Relaxed surfaces of Pd7SbAs2 (I4/mmm)

Miller indices refer to the conventional cell with roughly a = 4.1 Å, c = 20.1 Å. A slab's termination, or an adsorbate's site, needn't be the most stable one. Unless it was free, the lattice is the bulk crystal's, which may come from another functional.

A (001) slab (4 As, 14 Pd and 2 Sb atoms), relaxed in RPBE with the first 8 atoms held:
20
Lattice="5.8909 0 0 0 5.8909 0 0 0 22.7745" pbc="T T F"
Pd 1.473 1.473 10.121
Pd 4.418 1.473 10.121
Pd 1.473 4.418 10.121
Pd 4.418 4.418 10.121
Sb 0 0 12.162
Pd 2.945 0 12.162
Pd 0 2.945 12.162
Sb 2.945 2.945 12.162
Pd 4.889 1.002 7.353
Pd 1.944 1.944 7.353
Pd 3.947 3.947 7.353
Pd 1.002 4.889 7.353
As 2.945 0 8.504
As 0 2.945 8.504
Pd 1.491 1.491 14.179
Pd 4.437 1.454 14.179
Pd 1.454 4.437 14.179
Pd 4.4 4.4 14.179
As 2.945 0 15.537
As 0 2.945 15.537

A (001) slab (4 As, 14 Pd and 2 Sb atoms), relaxed in RPBE with the first 10 atoms held:
20
Lattice="5.8909 0 0 0 5.8909 0 0 0 22.7745" pbc="T T F"
As 2.945 0 5.988
As 0 2.945 5.988
Pd 1.491 1.491 7.346
Pd 4.437 1.454 7.346
Pd 1.454 4.437 7.346
Pd 4.4 4.4 7.346
Sb 0 0 9.363
Pd 2.945 0 9.363
Pd 0 2.945 9.363
Sb 2.945 2.945 9.363
Pd 1.113 1.113 11.495
Pd 4.059 1.832 11.495
Pd 1.832 4.059 11.495
Pd 4.778 4.778 11.495
As 2.945 0 12.992
As 0 2.945 12.992
Pd 4.911 0.98 14.097
Pd 1.966 1.966 14.097
Pd 3.925 3.925 14.097
Pd 0.98 4.911 14.097

A (001) slab with O added as an adsorbate (4 As, 1 O, 14 Pd and 2 Sb atoms), relaxed in RPBE with the first 14 atoms held:
21
Lattice="5.8909 0 0 0 5.8909 0 0 0 22.7745" pbc="T T F"
Pd 4.889 1.002 6.103
Pd 1.944 1.944 6.103
Pd 3.947 3.947 6.103
Pd 1.002 4.889 6.103
As 2.945 0 7.254
As 0 2.945 7.254
Pd 1.473 1.473 8.871
Pd 4.418 1.473 8.871
Pd 1.473 4.418 8.871
Pd 4.418 4.418 8.871
Sb 0 0 10.912
Pd 2.945 0 10.912
Pd 0 2.945 10.912
Sb 2.945 2.945 10.912
Pd 1.486 1.473 12.947
Pd 4.418 1.458 12.946
Pd 1.47 4.431 12.949
Pd 4.403 4.416 12.947
As 5.888 2.943 14.32
As 2.945 5.89 14.347
O 5.882 2.938 15.971

A (001) slab with O added as an adsorbate (4 As, 1 O, 14 Pd and 2 Sb atoms), relaxed in RPBE with the first 10 atoms held:
21
Lattice="5.8909 0 0 0 5.8909 0 0 0 22.7745" pbc="T T F"
As 2.945 0 5.988
As 0 2.945 5.988
Pd 1.491 1.491 7.346
Pd 4.437 1.454 7.346
Pd 1.454 4.437 7.346
Pd 4.4 4.4 7.346
Sb 0 0 9.363
Pd 2.945 0 9.363
Pd 0 2.945 9.363
Sb 2.945 2.945 9.363
Pd 4.727 4.727 11.428
Pd 1.14 1.14 11.504
Pd 4.051 1.793 11.539
Pd 1.793 4.051 11.539
As 5.868 2.929 12.957
As 2.929 5.868 12.957
Pd 3.774 3.774 13.971
Pd 4.825 0.921 14.205
Pd 0.921 4.825 14.205
Pd 1.83 1.83 14.292
O 0.589 0.589 15.45

A (001) slab with OH added as an adsorbate (4 As, 1 H, 1 O, 14 Pd and 2 Sb atoms), relaxed in RPBE with the first 14 atoms held:
22
Lattice="5.8909 0 0 0 5.8909 0 0 0 22.7745" pbc="T T F"
Pd 4.889 1.002 6.103
Pd 1.944 1.944 6.103
Pd 3.947 3.947 6.103
Pd 1.002 4.889 6.103
As 2.945 0 7.254
As 0 2.945 7.254
Pd 1.473 1.473 8.871
Pd 4.418 1.473 8.871
Pd 1.473 4.418 8.871
Pd 4.418 4.418 8.871
Sb 0 0 10.912
Pd 2.945 0 10.912
Pd 0 2.945 10.912
Sb 2.945 2.945 10.912
Pd 1.516 1.476 12.94
Pd 4.376 4.415 12.94
Pd 4.426 1.433 12.962
Pd 1.469 4.459 12.962
As 0.005 2.951 14.229
As 2.945 5.89 14.374
O 0.061 3.017 16.069
H 5.338 2.339 16.407

A (001) slab with OH added as an adsorbate (4 As, 1 H, 1 O, 14 Pd and 2 Sb atoms), relaxed in RPBE with the first 10 atoms held:
22
Lattice="5.8909 0 0 0 5.8909 0 0 0 22.7745" pbc="T T F"
As 2.945 0 5.988
As 0 2.945 5.988
Pd 1.491 1.491 7.346
Pd 4.437 1.454 7.346
Pd 1.454 4.437 7.346
Pd 4.4 4.4 7.346
Sb 0 0 9.363
Pd 2.945 0 9.363
Pd 0 2.945 9.363
Sb 2.945 2.945 9.363
Pd 4.092 1.799 11.448
Pd 1.162 1.12 11.541
Pd 1.803 4.088 11.466
Pd 4.772 4.729 11.541
As 0.017 2.923 12.976
As 2.968 5.874 12.975
Pd 5.086 0.806 13.921
Pd 1.964 1.93 14.185
Pd 3.962 3.928 14.186
Pd 1.108 4.784 14.166
O 3.306 2.585 15.823
H 2.801 3.091 16.482
